Relaxed point defects in Sn2CPO6 (P21/c)

Each is one defect in a periodic cell, named by the atoms that it adds and removes. Nearby atoms may have rearranged, and its site needn't be the most stable one. Unless it was free, the lattice is the bulk crystal's, which may come from another functional.

One interstitial Sn atom (C16O96P16Sn33, charge -1, atomic moments summing to 0.7 μB), loosely relaxed in r2SCAN:
161
Lattice="9.5046 -5.8989 -0.1027 9.5046 5.8989 -0.1027 2.6075 0 22.0721" pbc="T T T"
O 2.144 -1.183 0.226
O 7.149 -1.127 0.227
O 16.758 -1.126 0.187
C 6.839 -2.392 0.296
O 11.99 -1.219 0.307
C 11.484 3.351 0.322
C 11.616 -2.419 0.377
C 6.959 3.554 0.402
O 5.915 -2.834 1.132
O 10.451 2.927 1.07
Sn 10.436 -5.177 1.202
O 10.764 -2.873 1.185
Sn 5.895 0.738 1.197
Sn 15.314 0.792 1.152
O 6.141 3.064 1.223
Sn 10.481 0.755 1.286
Sn 3.797 -1.814 1.775
O 12.29 0.925 2.413
O 17.018 0.964 2.362
O 2.695 0.811 2.49
O 7.515 0.8 2.48
O 9.598 -4.146 3.547
O 4.771 1.777 3.486
O 14.28 1.989 3.499
O 9.513 1.776 3.587
P 12.778 1.638 3.673
P 8.101 -4.458 3.786
Sn 14.978 -2.117 3.825
P 3.277 1.469 3.758
P 8.009 1.452 3.775
O 12.083 3.027 3.81
Sn 10.081 3.83 3.823
Sn 10.264 -2.104 3.915
O 12.142 -3.073 3.989
O 7.349 2.801 4.091
Sn 5.756 -2.021 4.21
O 7.499 -3.129 4.291
O 17.42 0.361 4.758
O 7.805 0.439 4.914
O 3.126 0.466 4.914
O 12.543 0.735 4.882
O 14.734 -2.445 5.929
O 10.052 3.486 5.943
O 10.114 -2.415 6.038
O 5.333 -2.454 6.215
O 15.238 -0.066 6.688
O 10.472 -0.018 6.832
Sn 17.137 0.865 6.798
O 0.973 -0.053 6.901
O 5.747 -0.039 6.905
P 14.59 -1.411 7.044
Sn 2.851 0.917 6.956
Sn 7.657 0.891 6.966
Sn 12.354 0.962 6.956
P 9.878 -1.4 7.149
P 9.87 4.469 7.096
P 5.116 -1.38 7.29
O 17.859 -1.155 7.27
O 13.088 -1.085 7.324
O 8.354 -1.138 7.381
O 3.599 -1.1 7.486
O 15.15 -1.999 8.35
O 10.42 3.845 8.387
O 10.409 -1.969 8.474
O 5.639 -1.921 8.625
Sn 12.234 -2.218 9.443
Sn 7.468 3.674 9.438
Sn 7.5 -2.232 9.537
Sn 12.208 3.692 9.451
O 16.771 0.059 9.596
O 12.059 0.064 9.708
O 2.469 0.072 9.767
O 7.346 0.056 9.769
C 15.906 0.507 10.399
C 11.098 -5.376 10.454
O 10.747 -4.175 10.543
C 6.433 0.5 10.523
C 11.155 0.508 10.472
O 10.774 1.701 10.537
O 15.559 1.71 10.502
O 6.036 1.689 10.568
O 15.572 -1.697 11.248
O 10.846 -1.69 11.34
C 15.221 -0.497 11.345
O 10.771 4.222 11.313
O 6.148 -1.686 11.446
C 10.466 -0.496 11.411
C 10.408 5.421 11.397
C 5.749 -0.496 11.476
O 14.352 -0.052 12.146
O 19.032 -0.034 12.082
O 4.829 -0.054 12.22
O 9.565 -0.062 12.181
Sn 14.117 -3.678 12.391
Sn 14.125 2.213 12.431
Sn 9.35 -3.657 12.481
Sn 9.352 2.21 12.465
O 11.19 -3.893 13.425
O 11.196 1.972 13.417
O 15.953 2.01 13.407
O 6.443 2.002 13.472
O 18.021 1.127 14.427
O 3.758 1.114 14.528
O 8.505 1.114 14.508
O 13.257 1.111 14.472
P 11.751 -4.504 14.72
P 11.74 1.396 14.734
P 16.507 1.404 14.705
P 6.986 1.39 14.774
Sn 4.485 -0.925 14.948
Sn 14.005 -0.916 14.943
Sn 18.747 -0.911 14.876
O 20.646 0.021 14.922
Sn 9.228 -0.92 14.974
O 15.896 0.031 15.014
O 6.38 0.011 15.061
O 11.123 0.033 15.077
O 11.552 2.424 15.844
O 16.323 2.403 15.842
O 11.578 -3.506 15.86
O 6.796 2.386 15.91
O 18.544 -0.468 16.917
O 4.24 -0.48 16.968
O 8.935 -0.496 17.005
O 13.817 -0.5 16.996
O 14.186 3.064 17.715
O 9.445 -2.851 17.804
O 14.227 -2.882 17.792
O 9.455 3.057 17.833
Sn 16.038 2.08 17.937
Sn 11.317 -3.809 17.963
P 18.315 -1.483 18.049
Sn 6.625 2.089 18.031
Sn 11.344 2.107 17.959
P 13.543 4.426 18.017
P 13.589 -1.527 18.116
O 16.805 -1.777 18.227
P 8.808 -1.5 18.161
O 12.036 4.144 18.24
O 12.07 -1.808 18.293
O 7.3 -1.812 18.436
O 9.371 -0.866 19.429
O 14.08 -0.925 19.437
O 18.826 -0.864 19.356
O 4.565 -0.813 19.396
Sn 11.144 5.399 20.429
Sn 6.33 -0.785 20.475
Sn 11.199 -0.727 20.489
Sn 15.832 -0.537 20.518
O 15.616 2.926 20.611
O 11.021 3.06 20.634
O 11.03 -2.934 20.695
O 15.741 -2.943 20.68
C 14.874 -3.399 21.465
C 10.103 -3.327 21.521
O 14.455 1.21 21.539
O 19.27 1.308 21.493
C 14.73 2.487 21.471
C 10.239 2.589 21.492
O 4.984 1.3 21.639
O 9.922 1.369 21.603

One interstitial C atom (C17O96P16Sn32, charge +2), loosely relaxed in r2SCAN:
161
Lattice="9.5046 -5.8989 -0.1027 9.5046 5.8989 -0.1027 2.6075 0 22.0721" pbc="T T T"
O 16.835 -1.123 0.233
O 2.525 -1.387 0.311
O 11.931 -1.366 0.276
O 7.23 -1.146 0.305
C 11.657 3.317 0.307
C 11.637 -2.588 0.398
C 6.859 -2.347 0.367
C 7.007 3.565 0.431
O 5.935 -2.812 1.089
Sn 5.887 0.736 1.101
Sn 15.346 0.749 1.124
O 10.796 2.867 1.11
O 10.82 -3.088 1.213
Sn 10.6 0.549 1.181
O 6.158 3.073 1.223
Sn 1.098 0.421 1.367
O 17.102 1.16 2.325
O 3.012 0.389 2.439
O 12.269 0.775 2.421
O 7.419 0.796 2.545
O 14.3 1.805 3.439
C 10.381 -4.454 3.49
O 9.441 1.901 3.467
O 4.424 2.144 3.549
P 3.355 1.108 3.722
P 12.801 1.457 3.684
P 7.744 -4.2 3.828
P 7.984 1.501 3.775
Sn 5.137 -1.975 3.909
Sn 15.028 -1.93 3.919
O 12.164 2.853 3.938
Sn 10.286 3.821 3.876
O 11.465 -3.932 4.001
O 7.323 -2.739 4.032
O 9.361 -3.879 4.058
Sn 9.278 -1.281 4.065
O 7.203 2.695 4.274
O 16.917 0.72 4.806
O 3.476 0.222 4.936
O 8.034 0.397 4.907
O 12.593 0.531 4.88
O 9.865 -1.94 5.916
O 10.015 3.454 5.928
O 5.215 -2.371 5.972
O 14.733 -2.272 5.96
O 1.05 -0.072 6.729
O 5.74 -0.049 6.866
O 15.206 0.047 6.919
O 10.49 0.226 7.039
Sn 2.933 0.845 7.03
Sn 17.089 0.947 7.009
Sn 12.456 1.035 6.966
P 9.863 4.51 7.035
Sn 7.519 1.042 7.08
P 5.123 -1.426 7.17
P 14.572 -1.331 7.155
P 9.848 -1.146 7.232
O 17.867 -1.047 7.156
O 13.066 -1.032 7.405
O 3.629 -1.125 7.501
O 8.359 -0.874 7.591
O 10.392 3.93 8.349
O 5.727 -2.109 8.393
O 10.447 -1.984 8.351
O 15.117 -2.022 8.407
Sn 12.217 -2.16 9.473
Sn 12.157 3.682 9.456
Sn 7.455 -2.117 9.569
O 16.742 0.094 9.577
Sn 7.402 3.677 9.584
O 2.421 0.103 9.683
O 12.016 0.118 9.695
O 7.095 0.17 9.651
C 11.078 -5.34 10.402
C 15.891 0.569 10.389
O 10.724 -4.142 10.506
C 6.255 0.618 10.483
C 11.11 0.561 10.456
O 10.723 1.753 10.521
O 15.548 1.769 10.482
O 5.921 1.82 10.598
O 5.984 -1.588 11.34
O 10.801 -1.639 11.315
O 15.61 -1.623 11.292
O 10.789 4.257 11.287
C 5.596 -0.395 11.433
C 10.417 -0.445 11.391
C 15.223 -0.427 11.352
C 10.419 5.455 11.37
O 14.333 0.002 12.132
O 19.052 -0.008 12.067
O 4.715 0.028 12.227
O 9.513 -0.017 12.16
Sn 14.105 2.263 12.437
Sn 9.36 -3.64 12.477
Sn 14.064 -3.599 12.504
Sn 9.339 2.249 12.493
O 11.217 -3.926 13.417
O 11.199 1.971 13.419
O 15.964 2.013 13.374
O 6.443 1.988 13.482
O 18.029 1.126 14.422
O 8.523 1.115 14.512
O 13.272 1.117 14.471
O 3.771 1.12 14.594
P 11.755 -4.503 14.731
P 11.755 1.392 14.725
P 16.515 1.411 14.672
P 7.007 1.386 14.774
Sn 9.256 -0.929 14.941
Sn 14.018 -0.911 14.895
Sn 18.751 -0.91 14.854
Sn 4.513 -0.926 14.997
O 15.898 0.047 15.013
O 20.644 0.044 15.001
O 6.401 0.017 15.106
O 11.143 0.035 15.092
O 11.575 -3.462 15.843
O 11.577 2.424 15.844
O 16.33 2.424 15.805
O 6.827 2.391 15.916
O 18.504 -0.565 16.935
O 8.993 -0.57 17.012
O 13.836 -0.566 16.981
O 4.349 -0.567 17.081
O 14.221 -2.971 17.747
O 9.481 -2.945 17.789
Sn 16.11 1.959 17.849
O 14.216 2.93 17.762
O 9.475 2.955 17.811
Sn 11.363 -3.884 17.885
Sn 11.373 2.03 17.896
Sn 6.607 1.958 17.962
P 8.857 -1.59 18.14
P 13.645 -1.596 18.091
P 18.361 -1.587 18.062
P 13.638 4.309 18.093
O 12.107 4.073 18.333
O 7.353 -1.898 18.442
O 16.852 -1.892 18.36
O 12.115 -1.844 18.354
O 9.438 -0.989 19.43
O 14.192 -1.028 19.409
O 18.935 -0.997 19.36
O 4.673 -1.018 19.516
Sn 11.339 -0.704 20.263
Sn 11.328 5.261 20.297
Sn 16.043 -0.858 20.362
Sn 6.531 -0.843 20.453
O 15.797 2.757 20.62
O 15.809 -3.086 20.695
O 11.113 -2.927 20.759
O 11.2 3.015 20.759
C 14.934 2.323 21.423
C 14.957 -3.554 21.504
C 10.207 -3.344 21.523
O 14.576 1.116 21.523
O 19.345 1.35 21.5
C 10.322 2.585 21.546
O 9.969 1.372 21.616
O 5.142 1.131 21.69

One interstitial C atom (C17O96P16Sn32, charge +4), loosely relaxed in r2SCAN:
161
Lattice="9.5046 -5.8989 -0.1027 9.5046 5.8989 -0.1027 2.6075 0 22.0721" pbc="T T T"
O 16.669 -1.202 0.213
O 11.897 -1.141 0.268
C 6.721 -2.418 0.379
C 11.59 -2.343 0.43
O 2.426 -1.153 0.378
O 7.13 -1.224 0.351
C 6.861 3.485 0.441
C 11.615 3.538 0.368
O 5.802 -2.872 1.111
Sn 5.812 0.675 1.216
Sn 15.155 0.699 1.162
Sn 10.547 0.761 1.185
O 10.78 3.042 1.179
Sn 10.482 -5.134 1.307
O 10.755 -2.805 1.268
O 6.059 2.995 1.285
O 16.907 0.972 2.277
O 7.492 0.767 2.478
O 12.198 0.774 2.46
O 2.573 0.843 2.836
Sn 9.214 -1.735 3.427
O 9.53 1.839 3.423
O 14.271 1.782 3.414
O 9.402 -3.934 3.476
O 4.583 2.088 3.614
P 7.904 -4.308 3.67
P 8.082 1.404 3.739
P 12.769 1.462 3.697
O 7.319 -2.839 3.887
Sn 5.167 -2.04 3.91
Sn 15.207 -1.979 3.939
Sn 10.274 3.817 3.863
P 3.315 1.4 4.002
O 12.163 2.862 3.962
O 7.332 2.617 4.278
O 11.843 -3.214 4.484
O 8.103 0.28 4.813
O 17.157 0.681 4.751
O 12.621 0.529 4.902
O 3.381 0.456 5.183
C 11.397 -3.152 5.691
O 10.52 -2.195 5.818
O 14.728 -2.455 5.96
O 5.061 -2.437 5.991
O 10.16 3.491 5.967
O 5.892 -0.182 6.789
O 15.233 -0.104 6.795
O 1.013 -0.035 6.933
Sn 7.737 0.805 6.883
Sn 17.103 0.874 6.889
O 10.655 0.008 7.026
Sn 12.63 0.949 6.966
P 14.619 -1.478 7.132
O 8.549 -1.291 7.15
P 9.882 4.459 7.107
P 5.157 -1.462 7.166
P 10.054 -1.346 7.237
O 17.879 -1.133 7.162
Sn 2.815 0.84 7.176
O 13.119 -1.167 7.426
O 3.709 -1.008 7.617
O 5.727 -2.202 8.372
O 10.56 -2.213 8.355
O 15.195 -2.111 8.397
O 10.394 3.858 8.418
Sn 12.147 3.626 9.526
Sn 12.289 -2.257 9.578
O 16.767 0.042 9.612
O 2.409 0.09 9.625
Sn 7.45 3.6 9.611
Sn 7.354 -2.364 9.66
O 7.2 0.001 9.65
O 12.112 0.01 9.699
C 11.085 -5.343 10.372
C 11.214 0.498 10.448
C 15.892 0.506 10.392
O 10.746 -4.148 10.48
C 6.369 0.497 10.458
O 10.871 1.702 10.509
O 15.531 1.71 10.474
O 6.066 1.712 10.58
O 5.969 -1.694 11.327
O 10.828 -1.698 11.279
O 15.571 -1.687 11.275
C 15.196 -0.485 11.344
O 10.829 4.25 11.288
C 5.645 -0.478 11.405
C 10.478 -0.49 11.373
C 10.446 5.448 11.353
O 19.073 -0.018 12.043
O 9.585 -0.056 12.144
O 14.297 -0.056 12.115
O 4.775 -0.024 12.194
Sn 9.311 -3.677 12.543
Sn 14.103 -3.683 12.454
Sn 14.038 2.188 12.511
Sn 9.325 2.191 12.553
O 11.181 -3.899 13.421
O 15.915 1.972 13.387
O 6.433 1.982 13.48
O 11.183 1.969 13.463
O 18 1.111 14.391
O 3.754 1.116 14.515
O 8.495 1.084 14.48
O 13.257 1.079 14.452
P 11.741 -4.502 14.716
P 16.48 1.376 14.686
P 6.979 1.361 14.776
P 11.742 1.361 14.758
Sn 14.01 -0.965 14.908
Sn 18.753 -0.936 14.861
Sn 9.251 -0.961 14.97
Sn 4.468 -0.935 15.005
O 15.889 0.002 15.02
O 20.642 0.031 14.956
O 6.367 -0.006 15.093
O 11.134 -0.005 15.088
O 11.585 -3.49 15.85
O 16.308 2.389 15.816
O 6.816 2.366 15.915
O 11.594 2.375 15.889
O 13.733 -0.575 16.95
O 18.492 -0.552 16.913
O 4.22 -0.538 17.049
O 8.97 -0.528 17.004
O 9.415 -2.907 17.778
O 14.181 -2.946 17.757
O 9.435 2.97 17.812
O 14.18 3.001 17.778
Sn 11.288 -3.892 17.907
Sn 16.061 2.042 17.89
P 18.323 -1.568 18.046
Sn 6.564 2.004 17.981
Sn 11.331 2.032 17.962
P 13.571 -1.582 18.092
P 8.811 -1.545 18.139
P 13.559 4.365 18.101
O 16.804 -1.851 18.319
O 12.054 -1.856 18.38
O 7.296 -1.814 18.429
O 12.048 4.082 18.383
O 18.862 -0.959 19.347
O 14.126 -0.965 19.382
O 9.383 -0.947 19.431
O 4.61 -0.897 19.485
Sn 11.257 -0.755 20.332
Sn 15.995 -0.718 20.282
Sn 6.47 -0.67 20.397
Sn 11.195 5.207 20.398
O 10.954 -2.984 20.749
O 15.746 -2.948 20.75
O 11.002 2.937 20.738
O 15.755 2.994 20.656
C 10.04 -3.411 21.506
O 19.167 1.29 21.467
C 10.14 2.499 21.539
C 14.906 2.554 21.472
C 14.899 -3.36 21.583
O 9.783 1.289 21.615
O 14.569 1.343 21.569
O 5.068 1.331 21.837

One interstitial C atom (C17O96P16Sn32, charge -2), loosely relaxed in r2SCAN:
161
Lattice="9.5046 -5.8989 -0.1027 9.5046 5.8989 -0.1027 2.6075 0 22.0721" pbc="T T T"
C 11.58 -3.658 -0.092
O 16.698 -1.241 0.21
O 11.749 -1.26 0.294
O 2.388 -1.237 0.304
O 7.147 -1.225 0.299
C 6.8 -2.422 0.409
C 6.781 3.473 0.386
C 11.528 3.46 0.354
C 11.318 -2.47 0.587
O 10.64 3.046 1.142
Sn 10.474 -5.041 1.178
O 5.926 -2.864 1.209
O 5.88 3.061 1.168
Sn 10.459 0.608 1.322
Sn 15.236 0.774 1.369
Sn 5.606 0.801 1.456
O 10.483 -2.593 1.586
O 12.231 0.927 2.406
O 17.007 1.056 2.417
O 7.434 1.012 2.457
O 2.668 0.873 2.605
O 14.258 1.893 3.446
O 4.758 1.86 3.528
O 9.475 1.894 3.581
P 12.749 1.583 3.688
O 9.493 -3.985 3.769
P 3.246 1.549 3.832
P 7.966 1.613 3.764
P 7.989 -4.273 3.857
Sn 10.267 -1.995 3.948
Sn 14.938 -1.994 3.859
Sn 10.208 3.915 3.886
Sn 5.463 -1.977 3.97
O 12.102 2.936 4.001
O 12.154 -2.981 4.086
O 7.321 2.97 4.095
O 7.308 -2.936 4.198
O 17.215 0.566 4.838
O 7.738 0.593 4.892
O 12.589 0.593 4.853
O 3.147 0.577 5.021
O 14.762 -2.317 5.965
O 10.053 3.567 6.027
O 5.212 -2.311 6.059
O 10.127 -2.385 6.156
O 10.445 0.054 6.841
O 15.193 0.051 6.816
O 5.713 0.044 6.897
O 0.934 0.055 6.936
Sn 12.339 0.996 6.901
Sn 17.101 0.976 6.88
Sn 2.817 1.03 7.034
Sn 7.619 0.966 6.95
P 14.577 -1.321 7.107
P 9.846 4.573 7.148
P 5.071 -1.313 7.204
P 9.867 -1.326 7.204
O 17.828 -1.067 7.304
O 8.334 -1.068 7.408
O 13.063 -1.04 7.369
O 3.566 -1.014 7.494
O 15.128 -1.94 8.403
O 5.63 -1.945 8.49
O 10.391 3.994 8.465
O 10.376 -1.811 8.577
Sn 7.479 -2.199 9.441
Sn 7.481 3.682 9.432
Sn 12.238 3.728 9.408
Sn 12.238 -2.156 9.461
O 7.28 0.067 9.746
O 16.811 0.054 9.654
O 2.551 0.107 9.803
O 12.096 0.116 9.767
C 15.908 0.487 10.423
C 11.162 -5.36 10.48
C 6.368 0.495 10.506
C 11.159 0.542 10.499
O 10.741 1.723 10.536
O 15.516 1.676 10.493
O 10.781 -4.167 10.564
O 5.97 1.683 10.565
O 15.616 -1.716 11.287
O 10.867 4.23 11.333
O 6.09 -1.704 11.384
O 10.895 -1.648 11.417
C 5.685 -0.518 11.446
C 10.472 -0.467 11.441
C 15.231 -0.524 11.365
C 10.483 5.421 11.414
O 14.334 -0.091 12.141
O 19.09 -0.048 12.089
O 4.768 -0.09 12.202
O 9.53 -0.039 12.167
Sn 14.147 -3.709 12.411
Sn 14.14 2.182 12.433
Sn 9.408 -3.679 12.507
Sn 9.368 2.23 12.486
O 11.264 -3.946 13.448
O 6.499 1.836 13.393
O 11.232 1.919 13.391
O 15.993 1.914 13.368
O 18.069 1.048 14.394
O 13.278 1.048 14.466
O 8.555 1.122 14.549
O 3.831 1.098 14.618
P 11.757 1.309 14.702
P 16.558 1.337 14.674
P 11.814 -4.548 14.75
P 7.028 1.41 14.779
Sn 18.83 -0.964 14.907
Sn 9.21 -0.948 14.938
O 20.729 -0.037 14.931
Sn 14.039 -0.984 14.954
O 11.141 -0.065 14.991
O 15.931 -0.011 15.045
Sn 4.58 -0.936 15.12
O 6.452 0.046 15.204
O 11.528 2.307 15.833
O 16.414 2.368 15.788
O 6.797 2.51 15.789
O 11.591 -3.559 15.889
O 18.71 -0.422 16.929
O 9.097 -0.623 16.998
O 13.696 -0.496 16.965
O 4.355 -0.607 17.195
O 14.199 2.827 17.526
O 9.517 -2.988 17.845
O 14.273 -2.819 17.774
O 9.497 3.078 17.793
Sn 11.286 1.976 17.921
Sn 16.113 1.95 17.861
Sn 11.417 -3.903 17.992
P 18.4 -1.446 18.039
P 8.868 -1.628 18.136
P 13.591 -1.498 18.13
Sn 6.702 2.162 18.054
P 13.633 4.142 18.09
O 16.886 -1.663 18.163
O 7.354 -1.911 18.326
O 12.108 3.93 18.302
O 12.088 -1.851 18.398
O 9.383 -0.993 19.432
O 18.933 -0.893 19.366
O 14.1 -0.813 19.395
O 4.718 -1.462 19.557
O 5.268 1.027 20.196
O 15.787 -2.923 20.349
Sn 6.455 -0.797 20.538
Sn 11.178 -0.742 20.46
Sn 11.222 5.145 20.529
O 10.958 -2.996 20.737
Sn 15.782 -0.792 20.674
O 10.944 2.881 20.73
C 14.914 -3.804 20.813
O 15.843 2.71 20.88
C 10.041 2.455 21.508
C 10.099 -3.435 21.551
O 14.348 1.224 21.608
O 9.638 1.272 21.579
O 19.268 1.259 21.565
C 14.847 2.391 21.559

One interstitial C atom (C17O96P16Sn32, charge -4), loosely relaxed in r2SCAN:
161
Lattice="9.5046 -5.8989 -0.1027 9.5046 5.8989 -0.1027 2.6075 0 22.0721" pbc="T T T"
O 17.047 -1.149 0.148
O 7.04 -1.226 0.195
C 6.701 -2.429 0.308
O 2.245 -1.327 0.336
C 11.427 3.348 0.326
O 12.109 -1.209 0.381
C 7.24 3.515 0.367
C 12.256 -2.555 0.846
O 5.849 -2.874 1.128
O 10.588 2.852 1.105
Sn 10.65 0.265 1.244
O 6.552 3.067 1.305
Sn 15.179 0.728 1.436
Sn 10.476 -4.976 1.452
O 11.069 -2.926 1.529
Sn 5.202 1.119 1.493
C 13.495 -2.828 1.634
O 12.306 0.866 2.363
O 16.993 1.107 2.359
O 7.216 0.773 2.504
O 2.642 0.56 2.814
Sn 14.791 -2.009 3.443
O 14.248 1.93 3.414
O 9.515 -3.922 3.518
O 9.335 1.701 3.549
O 4.773 1.516 3.741
P 7.801 1.451 3.727
P 12.75 1.56 3.654
P 8.009 -4.197 3.774
Sn 10.021 3.696 3.795
Sn 10.583 -2.084 3.869
Sn 5.483 -1.887 3.944
O 11.998 2.854 3.949
P 3.289 1.203 4.049
O 7.19 2.83 4.031
O 7.353 -2.861 4.113
O 12.103 -3.414 4.434
O 12.621 0.561 4.817
O 17.347 0.675 4.794
O 7.623 0.466 4.924
O 3.226 0.176 5.191
O 14.596 -2.296 5.789
O 9.979 -2.338 5.967
O 9.996 3.507 5.96
O 5.248 -2.299 6.053
O 15.194 0.019 6.721
O 10.44 0.036 6.766
O 0.949 -0.03 6.944
Sn 17.082 0.945 6.861
Sn 7.559 0.968 6.923
Sn 12.325 0.988 6.862
P 14.546 -1.36 6.961
P 9.827 -1.335 7.094
O 5.672 0.011 7.053
Sn 2.853 0.882 7.124
P 9.825 4.495 7.103
P 5.088 -1.391 7.265
O 17.813 -1.107 7.256
O 8.32 -1.057 7.408
O 13.05 -1.02 7.351
O 3.581 -1.152 7.611
O 15.122 -2.026 8.236
O 10.402 -1.929 8.396
O 10.364 3.861 8.399
O 5.687 -2.089 8.497
Sn 12.251 -2.136 9.34
Sn 7.421 3.666 9.368
Sn 7.528 -2.194 9.468
Sn 12.171 3.678 9.45
O 16.758 0.02 9.583
O 7.291 0.044 9.734
O 12.005 0.1 9.664
O 2.465 0.031 9.79
C 15.9 0.464 10.408
C 11.088 -5.412 10.486
C 6.392 0.468 10.528
C 11.111 0.509 10.47
O 15.589 1.688 10.521
O 10.761 -4.19 10.56
O 6.013 1.676 10.593
O 10.729 1.714 10.551
O 15.512 -1.735 11.201
O 10.826 -1.69 11.31
C 15.201 -0.514 11.317
O 10.733 4.201 11.324
O 6.105 -1.721 11.386
C 10.455 -0.484 11.397
C 10.393 5.42 11.404
C 5.731 -0.513 11.458
O 14.341 -0.058 12.137
O 19.02 -0.02 12.101
O 9.568 -0.047 12.199
Sn 14.157 -3.686 12.318
O 4.84 -0.072 12.254
Sn 14.195 2.22 12.326
Sn 9.419 -3.632 12.388
Sn 9.384 2.239 12.408
O 11.224 -3.903 13.412
O 11.215 2 13.405
O 15.99 1.999 13.371
O 6.451 2.029 13.478
O 8.51 1.129 14.528
O 13.27 1.111 14.481
O 18.027 1.131 14.484
O 3.77 1.115 14.588
P 11.765 -4.483 14.725
P 11.757 1.408 14.715
P 16.508 1.399 14.685
P 6.992 1.395 14.769
Sn 9.234 -0.894 14.944
Sn 13.991 -0.906 14.94
Sn 18.749 -0.89 14.882
Sn 4.488 -0.912 15.001
O 6.388 0.009 15.038
O 11.127 0.045 15.045
O 15.892 0.023 14.983
O 20.638 0.061 14.975
O 11.583 -3.447 15.833
O 11.571 2.425 15.835
O 16.271 2.403 15.809
O 6.78 2.366 15.924
O 18.551 -0.515 16.947
O 9.008 -0.473 16.994
O 13.852 -0.49 17.005
O 4.402 -0.488 17.068
O 14.233 -2.87 17.806
O 9.499 -2.824 17.812
O 9.515 3.007 17.811
O 14.236 3.034 17.819
Sn 11.385 -3.769 17.943
Sn 16.12 2.068 17.92
Sn 6.594 2.044 18.042
Sn 11.417 2.109 17.958
P 18.357 -1.552 18.066
P 8.815 -1.484 18.134
P 13.62 -1.499 18.144
P 13.616 4.414 18.095
O 16.853 -1.866 18.25
O 12.093 4.153 18.197
O 7.318 -1.817 18.322
O 12.098 -1.77 18.299
O 18.883 -0.966 19.377
O 14.135 -0.904 19.449
O 9.32 -0.845 19.428
O 4.569 -0.872 19.523
Sn 11.203 5.365 20.449
Sn 15.889 -0.754 20.646
Sn 11.039 -0.599 20.581
O 11.239 3.039 20.575
O 10.876 -2.96 20.654
O 15.72 -3.009 20.688
Sn 6.286 -0.628 20.748
O 15.635 2.876 20.672
O 9.86 1.413 21.315
C 9.995 -3.427 21.43
O 19.144 1.271 21.402
C 14.77 2.394 21.443
C 10.345 2.567 21.357
O 14.456 1.171 21.513
C 15.045 -3.435 21.689
O 5.09 1.256 21.831
